Relaxed structures: amorphous SiO2/HfO2 with an oxide layer of 50% Ho and 50% Sc

Each slab has the added oxide between SiO2 below and HfO2 above. Learned potentials melted, quenched and relaxed it. DFT then relaxed only its middle, for up to 12 steps.

A slab (Hf24Ho4O108Sc4Si24), relaxed in r2SCAN:
164
Lattice="10.5 0 0 0 10.5 0 0 0 29" pbc="T T F"
O 5.556 5.339 5.418
O 2.915 6.08 5.444
O 4.749 7.971 5.538
O 3.831 10.454 5.457
O 6.627 9.704 5.561
O 1.243 9.675 5.692
Si 4.431 6.442 5.923
O 7.293 3.114 5.97
O 9.223 9.119 5.96
Si 5.069 9.499 5.997
O 1.045 4.351 6.078
O 0.517 7.113 6.077
Si 2.395 0.167 6.255
O 1.891 1.73 6.31
Si 1.555 5.878 6.334
O 9.864 2.401 6.381
Si 6.113 4.17 6.416
Si 0.204 8.68 6.468
Si 7.862 9.688 6.638
Si 0.844 2.901 6.815
Si 8.362 2.306 6.947
O 4.822 3.277 6.888
O 8.015 0.734 7.126
O 4.457 6.346 7.537
O 5.171 9.845 7.596
O 2.683 10.059 7.742
O 6.718 4.893 7.755
O 1.917 5.953 7.915
O 7.599 8.615 7.853
O 0.293 8.938 8.075
O 8.348 3.036 8.418
O 0.941 3.118 8.428
Si 4.509 2.993 8.468
Si 3.371 5.82 8.6
Si 4.021 10.445 8.577
O 3.85 1.557 8.667
Si 7.117 3.914 8.998
O 3.652 4.265 9.017
O 5.872 2.91 9.378
Si 7.749 8.753 9.497
Si 0.201 9.03 9.661
Si 0.849 3.246 10.039
O 3.072 6.557 10.018
O 9.169 9.337 9.988
O 7.679 7.263 10.094
O 6.702 9.751 10.149
O 1.092 10.242 10.142
O 0.564 7.524 10.199
O 4.055 10.22 10.193
O 7.628 4.697 10.273
O 9.934 2.664 10.518
O 1.049 4.829 10.499
Si 1.558 6.371 10.662
O 1.972 2.482 10.958
Si 7.393 6.065 11.103
Sc 2.426 0.322 11.341
Ho 6.026 0.752 11.314
O 5.763 6.133 11.334
O 7.606 2.123 11.735
Si 9.172 2.394 11.927
O 1.752 6.524 12.272
O 8.247 5.985 12.453
O 2.081 9.289 12.504
O 9.814 1.035 12.622
Si 4.951 6.299 12.695
Ho 2.385 3.488 12.868
O 9.676 3.628 12.894
O 4.024 7.646 12.902
O 3.394 1.524 12.999
O 4.09 4.946 13.084
Si 2.372 7.842 13.055
O 5.449 10.484 13.297
O 6.035 6.571 13.888
Si 9.364 0.292 13.994
O 9.471 9.206 13.987
Hf 8.788 4.973 14.105
Si 4.463 0.993 14.151
O 7.919 0.786 14.543
O 1.899 7.684 14.568
O 1.556 3.002 14.748
O 7.184 4.077 14.726
O 5.125 2.375 14.761
Ho 5.206 8.498 14.855
O 10.466 0.789 15.147
Ho 5.221 4.85 15.059
Sc 0.086 8.088 15.112
O 9.475 6.448 15.362
O 4.076 10.46 15.389
Si 0.347 2.333 15.541
Sc 7.096 2.185 15.562
O 9.502 3.301 15.561
O 4.31 6.755 15.703
O 0.128 8.532 17.137
O 0.465 2.145 17.182
O 5.49 4.705 17.236
O 5.418 8.725 17.156
O 5.59 1.696 17.304
O 8.245 1.653 17.308
O 8.097 5.096 17.348
O 8.109 8.557 17.25
O 2.987 1.641 17.401
O 2.982 5.026 17.442
O 2.876 8.661 17.362
O 0.118 5.137 17.503
Hf 9.243 6.8 17.622
Hf 3.921 6.92 17.624
Sc 9.19 10.252 17.608
Hf 4.025 10.379 17.582
Hf 9.325 3.496 17.744
Hf 4.043 3.3 17.865
Hf 1.381 8.649 18.822
Hf 6.694 8.603 18.787
Hf 1.494 1.615 18.904
Hf 6.792 1.572 18.914
Hf 1.487 5.104 18.919
Hf 6.688 5.083 18.861
O 2.457 6.896 19.099
O 7.767 6.852 19.085
O 7.81 10.31 19.073
O 2.556 10.369 19.104
O 7.812 3.364 19.159
O 5.26 6.834 19.185
O 0.03 10.426 19.151
O 2.58 3.335 19.274
O 10.451 6.983 19.307
O 5.271 10.372 19.257
O 0.038 3.318 19.378
O 5.293 3.337 19.401
O 1.15 1.619 20.989
O 6.4 1.619 20.987
O 1.151 5.119 20.991
O 6.401 5.12 20.989
O 1.154 8.613 20.994
O 6.402 8.616 20.989
O 3.874 1.627 21.183
O 9.123 1.617 21.181
O 3.872 5.129 21.185
O 9.124 5.122 21.185
O 3.874 8.624 21.184
O 9.125 8.618 21.184
Hf 4.988 3.377 21.471
Hf 10.239 3.37 21.471
Hf 4.991 6.876 21.473
Hf 10.243 6.87 21.476
Hf 4.989 10.374 21.47
Hf 10.239 10.369 21.471
Hf 2.403 1.625 22.573
Hf 7.651 1.618 22.571
Hf 2.403 5.125 22.577
Hf 7.654 5.119 22.574
Hf 2.406 8.623 22.578
Hf 7.654 8.618 22.574
O 1.107 3.375 22.947
O 6.357 3.373 22.945
O 6.362 6.87 22.947
O 1.108 10.375 22.946
O 6.356 10.373 22.945
O 3.55 3.376 22.997
O 8.799 3.367 22.994
O 1.112 6.87 22.952
O 3.555 6.877 23.004
O 8.803 6.87 23.002
O 3.549 10.376 22.995
O 8.799 10.369 22.996

A slab (Hf24Ho4O108Sc4Si24), relaxed in r2SCAN:
164
Lattice="10.5 0 0 0 10.5 0 0 0 29" pbc="T T F"
O 7.792 6.409 5.414
O 9.318 0.576 5.527
O 5.131 6.697 5.522
O 4.4 3.028 5.604
O 6.5 4.325 5.566
O 0.735 9.336 5.551
O 9.634 3.344 5.697
O 1.735 3.892 5.789
O 2.828 7.731 5.811
O 7.236 1.981 5.852
O 10.344 5.91 5.905
Si 6.416 5.857 5.988
Si 8.843 1.992 6.187
Si 5.953 2.95 6.168
O 9.013 8.357 6.167
Si 0.259 4.372 6.308
Si 9.833 9.723 6.263
Si 9.035 6.769 6.369
Si 2.049 9.017 6.409
Si 3.193 3.701 6.517
O 2.794 10.474 6.516
Si 3.943 6.858 6.624
O 3.531 5.275 6.998
O 3.059 2.506 7.639
O 6.294 5.914 7.617
O 9.304 1.963 7.756
O 5.747 2.725 7.757
Si 2.815 0.906 7.869
O 0.318 4.396 7.935
O 8.743 6.346 7.942
O 4.352 7.884 7.86
O 1.593 8.544 7.891
O 9.842 10.011 7.864
Si 10.226 0.905 8.59
O 1.346 0.961 8.559
Si 7.461 5.685 8.72
O 3.918 0.04 8.754
O 7.516 4.09 9.037
O 1.742 6.37 9.056
Si 4.195 8.956 9.093
Si 6.555 2.804 9.157
Si 0.807 5.097 9.305
Si 1.606 7.94 9.36
O 7.42 1.472 9.599
O 5.592 8.925 9.847
O 0.207 8.363 10.013
O 9.819 0.443 10.119
O 2.967 8.474 10.062
O 10.083 5.597 10.245
O 7.107 6.314 10.16
O 1.697 4.157 10.289
O 8.131 9.011 10.366
O 5.732 2.724 10.614
Si 9.672 9.387 10.675
Si 6.657 9.123 11.013
Si 6.841 1.592 11.157
O 0.288 2.304 11.395
O 6.42 0.103 11.689
Si 1.107 3.597 11.678
Si 10.263 6.13 11.796
Si 7.288 6.493 11.775
O 8.847 6.823 12.105
O 6.498 7.913 12.099
O 9.96 9.605 12.242
O 7.867 2.197 12.262
O 0.947 7.056 12.28
Sc 9.773 1.057 12.45
O 0.068 4.63 12.522
O 6.897 5.293 12.743
O 2.271 3.414 12.795
O 3.589 1.316 13.735
O 0.926 1.321 13.848
Si 2.306 2.219 13.898
Ho 7.62 3.703 14.017
O 8.934 0.701 14.316
Ho 0.822 7.807 14.305
O 9.758 6.095 14.623
Sc 0.636 4.725 14.727
O 2.103 5.983 14.689
O 6.74 1.87 15.073
Si 7.714 0.574 15.348
Ho 4.813 0.842 15.302
O 2.151 3.019 15.337
O 9.571 3.289 15.345
O 6.001 4.448 15.297
Ho 4.148 6.39 15.255
O 2.7 8.529 15.293
Sc 8.16 7.035 15.423
O 9.458 8.594 15.423
O 6.574 9.934 15.493
Sc 10.456 1.377 15.597
O 6.103 7.388 15.553
O 8.594 0.52 16.749
O 8.211 5.478 16.879
O 0.817 10.311 16.895
O 4.377 2.267 17.018
O 0.782 4.89 17.022
O 4.003 4.905 16.986
O 4.253 10.082 16.996
Hf 5.88 3.773 17.109
Hf 5.883 8.679 17.134
O 4.131 7.497 17.198
O 0.78 7.696 17.208
O 0.621 2.375 17.315
Hf 2.494 8.895 17.258
O 7.675 2.859 17.422
Hf 2.421 3.625 17.401
O 7.845 8.047 17.355
Hf 9.678 9.013 17.404
Hf 9.473 3.838 17.482
O 6.258 10.432 18.408
O 6.052 5.19 18.566
Hf 4.391 0.97 18.677
Hf 7.817 1.236 18.694
Hf 4.202 6.198 18.745
Hf 0.781 6.29 18.699
Hf 7.819 6.42 18.668
Hf 0.812 0.973 18.76
O 2.557 10.385 18.817
O 2.459 5.072 18.938
O 9.559 10.418 18.94
O 9.533 5.18 19.009
O 2.599 2.405 19.053
O 2.526 7.639 19.122
O 5.957 7.665 19.069
O 9.581 7.69 19.123
O 5.937 2.352 19.182
O 9.519 2.48 19.173
O 0.78 1.271 20.806
O 4.277 1.272 20.806
O 7.778 1.272 20.807
O 0.78 6.522 20.798
O 4.281 6.523 20.797
O 7.782 6.523 20.799
O 0.78 3.798 20.996
O 4.277 3.797 20.993
O 7.779 3.799 20.995
O 0.78 9.049 20.995
O 4.285 9.051 20.994
O 7.783 9.052 20.992
Hf 2.528 2.68 21.288
Hf 6.027 2.683 21.285
Hf 9.528 2.683 21.287
Hf 2.532 7.935 21.278
Hf 6.033 7.935 21.279
Hf 9.53 7.934 21.281
Hf 0.78 0.018 22.389
Hf 4.282 0.018 22.388
Hf 7.782 0.018 22.389
Hf 0.781 5.27 22.383
Hf 4.279 5.271 22.381
Hf 7.78 5.271 22.383
O 2.528 1.311 22.764
O 6.025 1.315 22.761
O 9.532 1.313 22.761
O 2.53 4.121 22.812
O 6.028 4.125 22.807
O 9.529 4.123 22.81
O 2.529 6.563 22.75
O 6.03 6.566 22.753
O 9.533 6.564 22.755
O 2.533 9.369 22.808
O 6.035 9.371 22.81
O 9.528 9.37 22.813

A slab (Hf24Ho4O108Sc4Si24), relaxed in r2SCAN:
164
Lattice="10.5 0 0 0 10.5 0 0 0 29" pbc="T T F"
O 3.676 7.601 5.215
O 3.082 10.198 5.348
O 5.307 5.463 5.43
O 2.122 2.226 5.511
O 2.661 4.949 5.505
O 0.123 4.007 5.706
O 5.762 9.239 5.721
Si 3.829 6.07 5.812
O 0.396 0.261 5.939
Si 4.127 9.036 5.894
O 7.866 4.524 5.964
O 7.292 7.121 5.955
O 8.358 9.813 6.018
Si 1.979 0.696 6.087
O 8.884 2.026 6.064
Si 1.704 3.715 6.068
Si 6.698 5.622 6.311
Si 9.169 3.607 6.389
Si 7.172 8.71 6.387
Si 9.377 0.523 6.517
O 3.804 6.419 7.395
O 4.008 9.13 7.51
O 2.336 0.606 7.682
O 1.901 3.538 7.671
O 6.119 5.39 7.862
O 9.402 3.874 7.974
O 7.287 8.563 8.021
O 9.405 0.626 8.144
O 8.967 6.445 8.258
Si 3.455 10.267 8.506
Si 4.685 5.792 8.586
Si 9.754 5.168 8.879
O 0.86 5.498 8.931
Si 8.414 7.812 8.932
O 4.608 0.813 9.028
Si 1.998 4.32 9.062
O 3.578 4.728 9.245
O 9.502 8.974 9.464
Si 9.567 0.128 9.663
O 2.778 9.446 9.738
O 5.032 6.724 9.856
O 1.369 3.366 10.197
O 0.437 0.824 10.278
O 9.241 4.772 10.348
O 7.727 7.285 10.269
O 8.291 0.652 10.55
Si 4.553 1.095 10.636
O 3.077 1.684 10.856
Si 1.462 1.938 10.956
O 5.902 1.887 10.989
Si 3.012 9.26 11.329
Si 4.832 6.773 11.46
Si 7.389 1.506 11.611
O 4.421 10.197 11.553
Si 8.746 4.43 11.84
O 3.638 7.826 11.804
Si 7.709 7.133 11.864
O 8.146 2.921 11.956
O 7.634 5.544 12.212
O 6.124 7.582 12.157
O 4.618 5.427 12.251
O 1.763 9.512 12.254
O 1.201 2.125 12.518
O 8.779 8.024 12.599
O 6.991 0.647 12.927
O 9.96 4.681 12.865
O 9.708 0.426 13.396
O 1.947 4.771 13.537
Ho 0.061 8.839 13.481
Ho 5.35 9.21 13.53
Sc 3.785 4.838 13.913
Si 0.48 5.252 13.982
Hf 0.672 1.459 14.274
O 4.361 0.376 14.434
O 0.559 6.841 14.396
Sc 8.126 0.52 14.6
O 4.357 3.071 14.798
O 6.922 9.298 14.927
O 4.323 8.045 15.119
O 1.277 10.24 15.084
Si 4.883 1.609 15.306
O 8.158 6.826 15.307
O 0.014 4.605 15.406
O 9.284 9.336 15.419
O 9.576 1.659 15.713
Si 7.99 8.372 15.721
O 6.448 1.593 15.787
O 1.546 2.543 15.818
O 3.552 5.3 15.931
Ho 3.203 9.816 16.18
O 3.967 1.447 16.668
Hf 3.186 3.412 16.679
O 7.706 3.915 16.697
Ho 0.644 6.465 16.727
Hf 10.235 3.224 16.926
Hf 4.279 7.049 16.918
Sc 0.011 10.308 16.92
Sc 7.735 5.872 17.001
O 2.379 7.749 17.116
O 7.625 8.236 17.291
O 10.309 8.317 17.583
Hf 6.664 2.515 17.681
O 1.631 4.279 17.703
O 9.653 5.079 17.747
O 5.854 6.05 17.736
O 4.756 8.958 17.667
O 1.8 10.123 17.82
O 4.959 3.584 17.882
O 0.336 1.639 18.213
O 8.804 10.456 18.276
O 8.563 2.648 18.734
O 6.019 1.029 18.84
O 3.559 6.224 18.911
Hf 8.74 8.411 18.977
Hf 1.736 8.588 19.049
O 8.187 6.498 19.155
O 0.908 6.717 19.23
Hf 5.112 5 19.396
Hf 5.313 9.825 19.374
Hf 9.57 1.112 19.573
Hf 8.807 4.682 19.58
Hf 1.875 5.061 19.571
O 6.893 4.072 19.95
O 7.013 9.003 19.997
O 3.464 9.114 20.024
O 10.462 9.321 19.993
O 0.122 3.927 20.072
O 3.525 3.928 20.065
O 1.783 5.22 21.662
O 5.286 5.223 21.664
O 8.775 5.221 21.666
O 1.781 10.468 21.658
O 5.282 10.471 21.652
O 8.773 10.47 21.654
O 1.786 2.691 21.851
O 5.283 2.694 21.856
O 8.781 2.695 21.854
O 1.785 7.941 21.854
O 5.287 7.941 21.857
O 8.784 7.941 21.854
Hf 0.034 3.808 22.143
Hf 3.535 3.808 22.145
Hf 7.032 3.811 22.148
Hf 0.033 9.056 22.139
Hf 3.537 9.055 22.138
Hf 7.034 9.057 22.138
Hf 1.784 1.218 23.241
Hf 5.282 1.217 23.241
Hf 8.78 1.22 23.24
Hf 1.785 6.471 23.246
Hf 8.783 6.471 23.25
Hf 5.286 6.47 23.25
O 0.035 5.174 23.617
O 3.534 5.173 23.62
O 7.031 5.174 23.628
O 0.026 10.423 23.61
O 3.536 10.421 23.611
O 7.029 10.424 23.612
O 0.035 2.364 23.663
O 3.531 2.363 23.67
O 7.032 2.366 23.67
O 0.035 7.617 23.668
O 3.535 7.615 23.668
O 7.037 7.619 23.672

A slab (Hf24Ho4O108Sc4Si24), relaxed in r2SCAN:
164
Lattice="10.5 0 0 0 10.5 0 0 0 29" pbc="T T F"
O 2.317 4.683 5.237
O 4.77 3.497 5.431
O 10.159 4.002 5.4
O 4.715 6.122 5.508
O 7.372 3.883 5.79
Si 3.841 4.795 5.83
O 1.594 2.268 6.011
Si 1.159 3.825 6.026
O 6.919 7.622 6.042
O 6.469 1.469 6.263
Si 6.066 3.047 6.314
O 2.811 0.039 6.384
Si 8.874 3.632 6.351
O 8.157 9.908 6.384
Si 5.41 7.195 6.518
O 8.982 2.022 6.645
O 4.389 8.449 6.586
O 9.612 7.793 6.798
Si 7.846 0.887 6.94
Si 8.081 8.376 6.926
Si 2.26 1.358 7.16
Si 3.17 9.232 7.277
O 3.602 4.779 7.429
O 1.856 8.238 7.444
O 1.033 4.197 7.613
O 8.996 4.578 7.674
O 5.712 3.369 7.886
Si 0.318 7.854 7.919
O 3.384 2.216 7.972
O 5.585 6.609 8.033
O 1.217 0.791 8.263
Si 4.162 3.597 8.371
O 7.768 0.681 8.526
Si 10.361 4.846 8.527
O 7.567 8.204 8.485
O 0.245 6.421 8.693
O 3.718 9.927 8.653
O 10.392 9.069 8.895
Si 6.336 7.439 9.217
Si 0.619 10.386 9.512
O 5.633 1.016 9.699
Si 4.817 10.1 9.813
Si 7.21 1.361 9.866
O 4.06 4.063 9.879
O 5.575 8.692 9.89
O 7.718 2.908 9.983
O 10.115 4.169 9.971
O 6.562 6.326 10.339
O 10.177 0.78 10.478
O 1.661 9.714 10.571
Si 8.853 3.69 10.876
O 7.751 0.676 11.239
O 4.205 10.305 11.28
Si 4.126 3.983 11.487
O 8.195 4.906 11.686
Si 9.255 1.023 11.818
O 3.68 2.445 11.806
Si 6.718 5.595 11.77
O 9.386 2.67 12.041
O 5.667 4.285 11.966
O 3.165 5.148 12.012
O 2.784 7.844 11.979
Si 1.895 9.217 12.087
Si 3.84 0.944 12.343
Si 2.375 6.407 12.706
O 2.444 0.21 12.829
O 0.812 6.098 12.85
O 6.532 6.578 12.979
O 9.48 0.378 13.236
O 0.804 8.921 13.224
O 4.919 0.946 13.549
O 2.979 6.492 14.286
O 3.846 3.395 14.535
Ho 10.36 7.084 14.53
O 8.751 5.567 14.646
Sc 5.793 3.197 14.679
O 7.654 2.28 14.839
Sc 7.177 6.761 14.825
Ho 1.44 10.403 14.821
Ho 9.393 3.559 14.863
Si 4.914 0.212 15.023
O 8.536 8.35 14.971
Ho 8.401 0.022 15.09
O 3.596 9.782 15.207
Sc 2.762 4.654 15.348
O 6.253 9.858 15.27
O 0.21 1.668 15.471
O 6.182 4.915 15.582
O 0.757 5.116 15.598
O 5.328 7.578 15.834
O 1.241 8.491 15.762
Sc 3.344 7.63 15.852
O 5.081 1.533 15.976
O 3.81 5.584 16.799
O 9.64 3.563 17.179
O 1.898 0.179 17.321
O 1.876 3.425 17.339
O 7.29 6.903 17.303
Hf 6.17 8.739 17.3
O 9.898 10.326 17.253
O 7.349 0.077 17.409
O 9.967 7.011 17.391
Hf 0.456 1.782 17.468
Hf 5.79 5.45 17.475
Hf 0.506 5.247 17.602
O 1.967 6.976 17.554
O 6.641 3.432 17.671
Hf 0.673 8.678 17.741
Hf 5.928 1.516 17.838
O 4.809 10.133 18.005
O 4.871 7.523 18.358
Hf 3.095 0.123 18.916
O 4.286 1.911 18.906
Hf 8.332 3.526 18.897
Hf 8.526 6.961 18.943
O 9.584 1.771 18.982
Hf 3.038 3.47 19.006
Hf 3.283 6.663 18.997
Hf 8.629 10.416 18.981
O 4.426 4.914 19.102
O 9.593 5.166 19.126
O 7.2 8.733 19.267
O 9.768 8.708 19.277
O 2.117 8.809 19.329
O 1.787 1.737 19.416
O 1.777 5.143 19.397
O 7.104 5.309 19.369
O 7.139 1.642 19.485
O 3.014 3.468 21.072
O 8.265 3.465 21.075
O 3.01 6.975 21.069
O 8.262 6.964 21.074
O 3.016 10.466 21.067
O 8.268 10.459 21.075
O 0.489 3.468 21.263
O 5.742 3.466 21.269
O 0.486 6.968 21.263
O 5.737 6.966 21.266
O 0.491 10.467 21.262
O 5.742 10.466 21.268
Hf 1.607 1.717 21.552
Hf 6.857 1.715 21.561
Hf 1.603 5.22 21.554
Hf 6.854 5.218 21.559
Hf 1.606 8.718 21.551
Hf 6.855 8.716 21.559
Hf 4.27 3.465 22.656
Hf 9.521 3.465 22.656
Hf 4.266 6.967 22.654
Hf 9.519 6.966 22.655
Hf 4.269 10.464 22.653
Hf 9.524 10.463 22.655
O 2.978 1.718 23.024
O 8.23 1.718 23.03
O 2.974 5.221 23.025
O 8.228 5.218 23.029
O 2.977 8.722 23.025
O 8.228 8.715 23.032
O 0.171 1.715 23.076
O 5.418 1.715 23.081
O 0.168 5.217 23.078
O 5.415 5.216 23.082
O 0.17 8.716 23.078
O 5.417 8.714 23.081

A slab (Hf24Ho4O108Sc4Si24), relaxed in r2SCAN:
164
Lattice="10.5 0 0 0 10.5 0 0 0 29" pbc="T T F"
O 1.498 8.148 5.274
O 4.139 8.991 5.404
O 9.318 9.075 5.376
O 6.758 9.815 5.643
O 3.448 6.298 5.694
Si 2.994 7.885 5.877
Si 0.307 8.926 6.065
O 0.81 10.486 6.168
Si 5.265 9.789 6.33
Si 8.231 9.89 6.302
O 5.073 0.924 6.504
O 8.931 0.849 6.694
O 4.364 3.748 6.735
O 0.397 2.699 6.946
Si 3.603 5.219 6.955
Si 0.012 1.104 7.057
Si 4.455 2.186 7.341
O 2.082 4.79 7.385
O 2.952 1.601 7.54
O 2.825 8.132 7.485
O 10.45 8.149 7.484
O 5.263 8.869 7.707
O 8.076 9.159 7.735
Si 1.056 3.74 8.055
O 4.382 6.175 8.062
O 8.307 6.559 8.155
Si 4.171 7.804 8.343
Si 9.045 8.014 8.313
O 0.596 0.721 8.555
O 5.297 2.321 8.74
Si 2.056 1.378 8.873
O 6.665 4.502 8.855
O 10.365 4.466 8.861
O 1.815 2.927 9.277
Si 7.533 5.769 9.381
Si 5.675 3.586 9.731
O 9.28 8.387 9.847
O 2.652 0.299 9.897
O 4.104 7.641 9.941
O 4.546 4.674 10.207
O 6.416 6.603 10.211
Si 10.214 4.968 10.418
O 8.652 5.37 10.491
Si 4.855 6.281 10.589
O 0.656 6.224 10.888
O 6.438 3.005 11.063
Si 8.825 8.997 11.271
O 0.011 3.754 11.448
O 1.864 8.56 11.404
Si 2.548 10.084 11.364
O 9.446 0.025 11.498
O 7.282 9.102 11.56
Si 0.778 7.456 11.967
O 3.993 10.348 11.955
O 4.464 6.367 12.126
O 1.455 0.411 12.259
O 9.783 8.056 12.253
Si 10.426 0.45 12.683
Si 6.637 3.065 12.667
Si 0.556 3.367 12.917
Ho 5.838 9.977 12.859
O 2.096 3.129 13.092
O 7.837 4.039 13.234
O 6.84 1.587 13.312
O 5.255 3.67 13.328
O 10.248 1.943 13.36
O 1.324 6.94 13.439
Sc 3.396 6.798 13.626
O 4.171 8.607 13.857
O 10.367 4.406 14.017
O 10.106 10.034 14.031
O 7.398 9.018 14.289
Si 8.786 4.396 14.518
Ho 3.317 2.365 14.668
Si 5.118 4.63 14.676
O 3.582 5.086 14.733
O 6.079 5.879 14.743
Si 8.756 9.63 14.892
O 5.063 0.606 15.07
O 2.237 0.483 15.224
O 8.75 5.905 15.154
Sc 6.808 1.681 15.465
Sc 7.106 7.313 15.496
Hf 3.707 9.589 15.46
Ho 0.342 6.626 15.591
O 8.505 0.53 15.658
Ho 0.249 1.342 15.714
O 8.567 3.248 15.658
O 5.366 3.413 15.787
O 1.686 3.001 15.889
O 9.198 8.424 15.902
O 2.172 8.135 16.06
O 5.308 8.337 16.168
O 0.453 5.048 17.414
O 6.939 2.096 17.524
O 3.66 2.147 17.605
O 7.299 7.417 17.609
O 0.151 10.17 17.621
O 0 2.344 17.691
O 3.623 4.72 17.732
O 0.109 7.539 17.735
O 3.671 9.762 17.719
Hf 1.882 3.439 17.801
Sc 8.677 3.384 17.844
O 7.029 4.677 17.766
Hf 1.744 8.809 17.919
O 7.205 9.933 17.853
Hf 5.313 3.421 17.971
Hf 5.587 8.734 18.044
Hf 8.924 8.704 18.087
O 2.152 7.245 19.109
Hf 3.599 0.845 19.206
Hf 0.162 6.03 19.18
Hf 7.19 6.013 19.204
O 5.276 7.128 19.173
Hf 7.082 0.899 19.266
Hf 0.067 0.972 19.262
Hf 3.631 5.908 19.316
O 1.867 2.006 19.363
O 8.753 2.006 19.423
O 5.343 2 19.493
O 8.98 4.732 19.543
O 8.896 7.24 19.507
O 1.828 4.726 19.698
O 5.377 4.666 19.721
O 1.863 9.993 19.667
O 5.354 9.987 19.713
O 8.986 9.973 19.707
O 0.14 0.614 21.363
O 3.625 0.607 21.357
O 7.145 0.609 21.362
O 0.141 5.863 21.358
O 3.641 5.859 21.361
O 7.123 5.862 21.363
O 3.634 3.33 21.544
O 0.14 8.586 21.55
O 0.135 3.34 21.56
O 7.129 3.336 21.55
O 3.638 8.582 21.552
O 7.141 8.586 21.56
Hf 1.888 4.453 21.841
Hf 5.38 4.456 21.845
Hf 8.882 4.451 21.843
Hf 1.889 9.704 21.843
Hf 5.388 9.697 21.842
Hf 8.892 9.705 21.849
Hf 0.136 1.867 22.947
Hf 3.632 1.867 22.939
Hf 7.133 1.869 22.941
Hf 0.14 7.12 22.941
Hf 3.637 7.116 22.945
Hf 7.136 7.115 22.947
O 1.884 0.576 23.319
O 5.382 0.575 23.305
O 8.89 0.577 23.32
O 1.889 5.826 23.312
O 5.382 5.824 23.323
O 8.885 5.826 23.309
O 1.889 3.018 23.369
O 5.38 3.016 23.369
O 8.878 3.017 23.368
O 1.887 8.268 23.371
O 5.386 8.266 23.372
O 8.892 8.266 23.372

A slab (Hf24Ho4O108Sc4Si24), relaxed in r2SCAN:
164
Lattice="10.5 0 0 0 10.5 0 0 0 29" pbc="T T F"
O 9.98 6.447 5.156
O 8.835 9.25 5.176
O 1.002 4.284 5.502
O 8.344 1.584 5.583
Si 9.176 7.733 5.794
O 3.7 4.014 5.919
O 8.813 4.104 5.897
O 4.013 0.08 5.957
O 2.123 1.965 6.022
Si 10.143 5.045 5.996
O 7.734 7.048 5.986
O 5.351 8.254 5.95
Si 8.335 0.041 6.105
O 6.27 3.27 6.168
Si 2.203 3.553 6.327
Si 7.845 2.907 6.418
O 1.362 9.98 6.381
O 6.756 10.362 6.445
O 5.545 5.747 6.537
Si 2.582 0.539 6.61
Si 5.262 9.753 6.574
Si 5.084 4.227 6.736
Si 6.294 7.138 6.667
O 10.095 8.07 7.091
O 9.394 0.018 7.36
Si 0.196 9.522 7.446
O 10.331 5.324 7.598
O 1.98 3.914 7.916
O 7.871 2.614 8.033
O 2.798 0.661 8.209
O 6.611 7.559 8.215
O 4.989 9.603 8.161
O 4.756 4.007 8.305
Si 0.583 4.335 8.645
O 10.26 2.956 8.818
O 0.914 9.46 8.895
Si 6.069 8.805 9.075
Si 8.849 2.402 9.316
O 7.266 9.793 9.385
Si 2.092 10.423 9.472
O 9.178 0.912 9.816
Si 4.53 3.719 9.922
O 0.828 5.205 9.968
O 3.158 9.507 10.216
O 3.111 2.982 10.277
O 5.413 8.235 10.425
O 1.557 0.94 10.604
O 8.205 3.151 10.625
Si 8.185 10.385 10.567
O 5.669 2.82 10.664
O 4.496 5.128 10.734
Si 4.017 8.556 11.14
Si 2.046 2.305 11.306
O 8.879 9.207 11.352
O 7.239 0.827 11.507
Si 7.001 2.439 11.536
Si 0.814 4.823 11.542
O 3.174 7.237 11.453
O 0.688 3.187 11.579
Si 3.652 5.776 11.958
O 2.251 5.034 12.214
O 10.141 5.66 12.263
O 4.326 9.206 12.568
O 2.713 2.077 12.767
Ho 9.322 7.829 12.796
O 7.226 2.986 13.043
O 5.237 1.202 13.102
O 4.415 5.785 13.374
Ho 8.647 4.591 13.507
O 7.782 6.579 13.501
Si 4.973 10.191 13.641
Si 3.852 1.809 13.86
O 3.583 0.253 14.5
O 9.331 9.119 14.478
O 5.892 9.311 14.601
O 4.339 3.06 14.716
O 10.155 4.159 14.882
O 6.521 4.696 15.15
O 2.241 4.973 15.129
Hf 4.204 5.072 15.193
Sc 6.735 2.638 15.297
Sc 6.979 6.622 15.338
O 8.364 1.566 15.833
Si 1.005 4.092 15.753
Ho 7.646 10.041 15.8
O 5.741 1.09 15.923
O 4.976 6.938 15.883
Ho 3.706 8.883 15.921
O 1.581 2.568 15.975
O 8.833 7.017 16.041
Sc 10.348 8.405 16.04
O 1.83 7.823 16.138
O 0.758 4.872 17.231
O 9.727 9.971 17.232
O 3.496 0.152 17.398
O 3.675 5.453 17.526
O 6.857 8.208 17.546
O 6.948 2.842 17.594
Hf 1.993 1.684 17.731
O 3.712 2.757 17.705
O 6.93 5.613 17.673
O 7.073 0.265 17.833
Hf 5.301 1.412 17.9
Hf 1.897 6.702 17.913
O 3.631 8.035 17.91
Hf 8.733 1.492 17.961
O 0.042 2.352 17.989
Sc 8.605 6.769 18.024
O 0.034 7.564 17.98
Hf 5.305 6.744 18.109
O 1.564 0.011 19.014
O 8.98 5.161 19.144
Hf 0.14 4.031 19.17
Hf 3.612 4.135 19.227
Hf 7.056 4.139 19.18
Hf 10.389 9.292 19.192
Hf 7.005 9.377 19.285
Hf 3.365 9.492 19.278
O 5.16 0.002 19.39
O 1.833 5.322 19.424
O 8.862 0.085 19.537
O 1.942 2.741 19.588
O 8.663 2.76 19.647
O 5.29 5.285 19.551
O 5.356 2.748 19.653
O 1.839 8.014 19.671
O 5.401 7.983 19.734
O 8.649 8.024 19.674
O 0.041 3.892 21.329
O 3.54 3.891 21.332
O 7.045 3.895 21.334
O 0.046 9.141 21.341
O 3.555 9.145 21.34
O 7.051 9.146 21.345
O 0.046 1.367 21.523
O 3.546 1.369 21.53
O 7.047 1.372 21.536
O 0.046 6.62 21.527
O 3.546 6.621 21.527
O 7.046 6.622 21.534
Hf 1.795 2.486 21.814
Hf 5.295 2.487 21.82
Hf 8.797 2.487 21.817
Hf 1.797 7.737 21.822
Hf 5.298 7.738 21.826
Hf 8.798 7.74 21.827
Hf 0.044 5.15 22.912
Hf 3.542 5.151 22.913
Hf 7.045 5.152 22.918
Hf 0.048 10.405 22.919
Hf 3.547 10.403 22.921
Hf 7.048 10.404 22.925
O 1.794 1.054 23.345
O 5.294 1.054 23.35
O 8.801 1.055 23.347
O 1.793 3.861 23.282
O 5.293 3.861 23.288
O 8.795 3.863 23.286
O 1.795 6.301 23.343
O 5.292 6.301 23.349
O 8.797 6.302 23.347
O 1.8 9.112 23.291
O 5.298 9.114 23.296
O 8.798 9.113 23.299
